Relaxed point defects in Y3Ni2 (C2/m)

Each is one defect in a periodic cell, named by the atoms that it adds and removes. Nearby atoms may have rearranged, and its site needn't be the most stable one. Unless it was free, the lattice is the bulk crystal's, which may come from another functional.

One interstitial H atom (HNi8Y12, net moment 0.5 μB), relaxed in r2SCAN with the lattice free:
21
Lattice="6.6262 -1.8368 0.0199 0.0027 7.3566 0.0029 -2.5289 -3.6757 9.3342" pbc="T T T"
Y 4.862 1.83 0.052
Y 4.863 5.534 0.059
Ni 0.126 1.841 1.315
Ni 0.124 5.518 1.359
Ni 2.67 1.836 2.063
Ni 2.674 5.524 2.083
Y 4.535 3.678 3.05
Y 4.523 0.004 3.083
Y 1.009 0.008 3.351
Y 1.039 3.676 3.383
H 4.165 0.006 5.22
Y 3.133 -1.798 5.994
Y 3.122 1.799 5.997
Y -0.373 -1.833 6.296
Y -0.462 1.841 6.267
Ni 1.439 -3.698 7.268
Ni 1.424 0.026 7.33
Ni 3.988 -3.674 8.008
Ni 3.957 0.007 8.167
Y -0.789 -3.677 9.296
Y -0.785 0.007 9.309
